Relaxed structures: Rh(001) on MgCO3(10−14) (calcite structure)

The metal film is strained to fit the substrate, and the learned potential PET-MAD placed it. DFT then relaxed the substrate's upper half and the film's two nearest planes, with the rest of the film rigid.

The interface (24 C, 24 Mg, 72 O and 52 Rh atoms), relaxed in r2SCAN+rVV10:
172
Lattice="-8.6267 0 0 -1.1858 -11.7134 0 0 0 28.2501" pbc="T T F"
O -6.266 -11.353 5.5
O -2.427 -10.607 5.5
O -8.747 -7.448 5.5
O -4.908 -6.702 5.5
O -2.6 -3.544 5.5
O -7.388 -2.798 5.5
O -6.986 -8.671 6.12
O -2.785 -8.493 6.12
O -0.839 -4.767 6.12
O -5.265 -4.589 6.12
O -3.32 -0.862 6.12
O -7.746 -0.684 6.12
C -5.211 -11.482 6.169
C -2.095 -9.597 6.169
C -7.691 -7.577 6.169
C -4.575 -5.692 6.169
C -1.545 -3.673 6.169
C -7.056 -1.788 6.169
Mg -7.927 -10.555 6.333
Mg -4.891 -8.545 6.333
Mg -1.781 -6.651 6.333
Mg -7.371 -4.64 6.333
Mg -4.261 -2.746 6.333
Mg -1.225 -0.736 6.333
O -4.797 -10.517 6.953
O -1.046 -9.633 6.952
O -7.278 -6.612 6.953
O -3.526 -5.728 6.952
O -1.131 -2.708 6.953
O -6.007 -1.824 6.952
O -7.341 -10.917 8.247
O -4.968 -7.862 8.246
O -1.194 -7.012 8.247
O -7.448 -3.957 8.246
O -3.675 -3.108 8.247
O -1.302 -0.053 8.246
Mg -4.231 -10.891 8.938
Mg -1.143 -8.962 8.938
Mg -6.711 -6.986 8.938
Mg -3.623 -5.058 8.938
Mg -0.565 -3.082 8.938
Mg -6.103 -1.153 8.938
C -6.987 -9.923 8.982
O -3.231 -9.048 8.958
O -7.676 -8.84 8.958
C -3.918 -7.965 8.981
C -0.841 -6.018 8.982
O -5.711 -5.144 8.958
O -1.53 -4.935 8.958
C -6.398 -4.06 8.981
C -3.321 -2.114 8.982
O -8.191 -1.239 8.958
O -4.01 -1.031 8.958
C -0.252 -0.156 8.981
O -9.71 -10.888 9.723
O -5.948 -10.02 9.723
O -3.564 -6.983 9.723
O -8.429 -6.115 9.723
O -6.044 -3.079 9.723
O -2.282 -2.211 9.723
O -3.6 -11.265 10.944
O -1.224 -8.244 10.924
O -6.098 -7.364 10.928
O -3.706 -4.328 10.927
O -8.574 -3.444 10.929
O -6.188 -0.429 10.934
Mg -9.12 -11.262 11.7
C -3.262 -10.286 11.703
O -8.14 -9.431 11.717
Mg -6.043 -9.313 11.691
O -3.953 -9.202 11.694
C -8.825 -8.341 11.688
Mg -2.973 -7.361 11.692
C -5.753 -6.382 11.681
O -1.986 -5.516 11.686
Mg -8.529 -5.402 11.678
O -6.441 -5.296 11.677
C -2.677 -4.431 11.687
Mg -5.453 -3.455 11.682
C -8.229 -2.471 11.691
O -4.459 -1.613 11.687
Mg -2.374 -1.504 11.693
O -0.295 -1.386 11.707
C -5.152 -0.529 11.685
O -5.989 -11.263 12.44
O -8.476 -7.355 12.431
O -4.722 -6.484 12.441
O -7.194 -2.571 12.443
O -2.233 -10.388 12.471
O -2.336 -3.453 12.45
O -8.636 -4.701 13.633
O -8.539 -11.612 13.716
O -6.159 -8.634 13.674
O -2.382 -7.75 13.657
O -4.874 -3.827 13.651
O -2.46 -0.803 13.689
Mg -5.348 -11.636 14.404
O -4.39 -9.77 14.413
C -5.1 -8.7 14.406
Mg -7.854 -7.701 14.393
C -1.999 -6.753 14.383
O -6.889 -5.861 14.4
Mg -4.79 -5.758 14.421
O -2.715 -5.674 14.415
C -7.588 -4.785 14.372
Mg -1.737 -3.835 14.434
C -4.52 -2.847 14.402
Mg -7.276 -1.845 14.424
O -5.196 -1.753 14.416
C -8.123 -10.663 14.48
Mg -2.3 -9.659 14.465
O -0.738 -1.977 14.472
C -1.429 -0.897 14.453
O -8.816 -9.575 14.589
O -7.028 -10.803 15.121
O -4.75 -7.679 15.102
O -0.928 -6.824 15.058
O -7.245 -3.765 15.069
O -3.479 -2.973 15.14
O -2.286 -11.612 15.2
Rh -3.869 -11.161 17.211
Rh -6.407 -10.216 17.181
Rh -8.978 -9.315 17.245
Rh -5.465 -7.53 17.194
Rh -1.927 -5.674 17.231
Rh -7.038 -3.927 17.205
Rh -3.544 -2.075 17.165
Rh -8.65 -0.349 17.169
Rh -2.885 -8.51 17.281
Rh -7.999 -6.667 17.28
Rh -4.533 -4.892 17.293
Rh -1.007 -3.084 17.272
Rh -6.156 -1.271 17.258
Rh -8.168 -11.179 18.98
Rh -2.071 -10.239 19.002
Rh -4.684 -9.423 18.966
Rh -7.181 -8.435 18.998
Rh -1.145 -7.561 18.993
Rh -3.692 -6.637 18.997
Rh -6.267 -5.777 18.987
Rh -8.811 -4.813 19.005
Rh -2.741 -3.957 18.981
Rh -5.325 -3.034 18.989
Rh -7.882 -2.096 18.987
Rh -1.836 -1.25 18.981
Rh -4.362 -0.354 18.97
Rh -3.821 -11.149 20.804
Rh -6.384 -10.248 20.804
Rh -8.947 -9.347 20.804
Rh -2.884 -8.446 20.804
Rh -5.447 -7.545 20.804
Rh -8.01 -6.644 20.804
Rh -1.947 -5.743 20.804
Rh -4.51 -4.842 20.804
Rh -7.073 -3.941 20.804
Rh -1.009 -3.039 20.804
Rh -3.572 -2.138 20.804
Rh -6.135 -1.237 20.804
Rh -0.072 -0.336 20.804
Rh -8.134 -11.149 22.698
Rh -2.071 -10.248 22.698
Rh -4.634 -9.347 22.698
Rh -7.197 -8.446 22.698
Rh -1.134 -7.545 22.698
Rh -3.697 -6.644 22.698
Rh -6.26 -5.743 22.698
Rh -8.823 -4.842 22.698
Rh -2.759 -3.94 22.698
Rh -5.322 -3.039 22.698
Rh -7.886 -2.138 22.698
Rh -1.822 -1.237 22.698
Rh -4.385 -0.336 22.698

The substrate's slab alone (24 C, 24 Mg and 72 O atoms), relaxed in r2SCAN+rVV10:
120
Lattice="-8.6267 0 0 -1.1858 -11.7134 0 0 0 28.2501" pbc="T T F"
O -6.266 -11.353 5.5
O -2.427 -10.607 5.5
O -8.747 -7.448 5.5
O -4.908 -6.702 5.5
O -2.6 -3.544 5.5
O -7.388 -2.798 5.5
O -6.986 -8.671 6.12
O -2.785 -8.493 6.12
O -0.839 -4.767 6.12
O -5.265 -4.589 6.12
O -3.32 -0.862 6.12
O -7.746 -0.684 6.12
C -5.211 -11.482 6.169
C -2.095 -9.597 6.169
C -7.691 -7.577 6.169
C -4.575 -5.692 6.169
C -1.545 -3.673 6.169
C -7.056 -1.788 6.169
Mg -7.927 -10.555 6.333
Mg -4.891 -8.545 6.333
Mg -1.781 -6.651 6.333
Mg -7.371 -4.64 6.333
Mg -4.261 -2.746 6.333
Mg -1.225 -0.736 6.333
O -4.797 -10.517 6.953
O -1.046 -9.633 6.952
O -7.278 -6.612 6.953
O -3.526 -5.728 6.952
O -1.131 -2.708 6.953
O -6.007 -1.824 6.952
O -7.341 -10.917 8.247
O -4.968 -7.862 8.246
O -1.194 -7.012 8.247
O -7.448 -3.957 8.246
O -3.675 -3.108 8.247
O -1.302 -0.053 8.246
Mg -4.231 -10.891 8.938
Mg -1.143 -8.962 8.938
Mg -6.711 -6.986 8.938
Mg -3.623 -5.058 8.938
Mg -0.565 -3.082 8.938
Mg -6.103 -1.153 8.938
C -6.987 -9.923 8.982
O -3.231 -9.048 8.958
O -7.676 -8.84 8.958
C -3.918 -7.965 8.981
C -0.841 -6.018 8.982
O -5.711 -5.144 8.958
O -1.53 -4.935 8.958
C -6.398 -4.06 8.981
C -3.321 -2.114 8.982
O -8.191 -1.239 8.958
O -4.01 -1.031 8.958
C -0.252 -0.156 8.981
O -9.71 -10.888 9.723
O -5.948 -10.02 9.723
O -3.564 -6.983 9.723
O -8.429 -6.115 9.723
O -6.044 -3.079 9.723
O -2.282 -2.211 9.723
O -3.619 -11.268 10.908
O -1.223 -8.248 10.908
O -6.099 -7.363 10.908
O -3.704 -4.344 10.908
O -8.58 -3.459 10.908
O -6.184 -0.439 10.908
Mg -9.089 -11.274 11.707
C -3.263 -10.293 11.659
O -8.127 -9.422 11.691
Mg -6.035 -9.293 11.707
O -3.949 -9.209 11.691
C -8.817 -8.34 11.659
Mg -2.943 -7.37 11.707
C -5.743 -6.389 11.659
O -1.98 -5.517 11.691
Mg -8.515 -5.389 11.707
O -6.429 -5.304 11.691
C -2.67 -4.436 11.659
Mg -5.423 -3.466 11.707
C -8.223 -2.484 11.659
O -4.46 -1.613 11.691
Mg -2.369 -1.484 11.707
O -0.282 -1.4 11.691
C -5.151 -0.531 11.659
O -5.991 -11.249 12.395
O -2.215 -10.403 12.395
O -8.471 -7.345 12.395
O -4.696 -6.499 12.395
O -2.325 -3.441 12.395
O -7.176 -2.595 12.395
O -8.529 -11.649 13.69
O -6.136 -8.627 13.69
O -2.383 -7.744 13.69
O -8.616 -4.723 13.69
O -4.863 -3.84 13.69
O -2.47 -0.818 13.69
Mg -5.404 -11.61 14.308
Mg -2.292 -9.718 14.308
Mg -7.884 -7.706 14.308
Mg -4.772 -5.814 14.308
Mg -1.738 -3.801 14.308
Mg -7.253 -1.909 14.308
C -8.118 -10.684 14.474
O -4.398 -9.768 14.523
O -8.824 -9.591 14.522
C -5.088 -8.664 14.474
C -1.972 -6.78 14.474
O -6.878 -5.864 14.523
O -2.678 -5.687 14.522
C -7.568 -4.76 14.474
C -4.452 -2.876 14.474
O -0.732 -1.959 14.523
O -5.158 -1.782 14.522
C -1.422 -0.855 14.474
O -2.275 -11.56 15.144
O -7.064 -10.813 15.144
O -4.756 -7.655 15.144
O -0.917 -6.908 15.144
O -7.236 -3.751 15.144
O -3.398 -3.004 15.144

The strained film alone (52 Rh atoms), relaxed in r2SCAN+rVV10:
52
Lattice="-8.6267 0 0 -1.1858 -11.7134 0 0 0 28.2501" pbc="T T F"
Rh -6.822 -11.705 17.543
Rh -9.385 -10.804 17.543
Rh -3.322 -9.903 17.543
Rh -5.885 -9.002 17.543
Rh -8.448 -8.101 17.543
Rh -2.384 -7.2 17.543
Rh -4.947 -6.299 17.543
Rh -7.511 -5.398 17.543
Rh -1.447 -4.497 17.543
Rh -4.01 -3.596 17.543
Rh -6.573 -2.695 17.543
Rh -0.51 -1.794 17.543
Rh -3.073 -0.893 17.543
Rh -2.512 -11.703 19.269
Rh -5.075 -10.802 19.269
Rh -7.638 -9.901 19.269
Rh -1.574 -9 19.269
Rh -4.137 -8.099 19.269
Rh -6.701 -7.198 19.269
Rh -0.637 -6.297 19.269
Rh -3.2 -5.396 19.269
Rh -5.763 -4.495 19.269
Rh -8.326 -3.594 19.269
Rh -2.263 -2.693 19.269
Rh -4.826 -1.792 19.269
Rh -7.389 -0.891 19.269
Rh -6.825 -11.702 21.081
Rh -9.388 -10.801 21.081
Rh -3.325 -9.9 21.081
Rh -5.888 -8.999 21.081
Rh -8.451 -8.098 21.081
Rh -2.388 -7.197 21.081
Rh -4.951 -6.296 21.081
Rh -7.514 -5.395 21.081
Rh -1.45 -4.494 21.081
Rh -4.014 -3.593 21.081
Rh -6.577 -2.692 21.081
Rh -0.513 -1.791 21.081
Rh -3.076 -0.89 21.081
Rh -2.512 -11.702 22.976
Rh -5.075 -10.801 22.976
Rh -7.638 -9.9 22.976
Rh -1.575 -8.999 22.976
Rh -4.138 -8.098 22.976
Rh -6.701 -7.197 22.976
Rh -0.637 -6.296 22.976
Rh -3.201 -5.395 22.976
Rh -5.764 -4.494 22.976
Rh -8.327 -3.593 22.976
Rh -2.263 -2.692 22.976
Rh -4.826 -1.791 22.976
Rh -7.39 -0.89 22.976
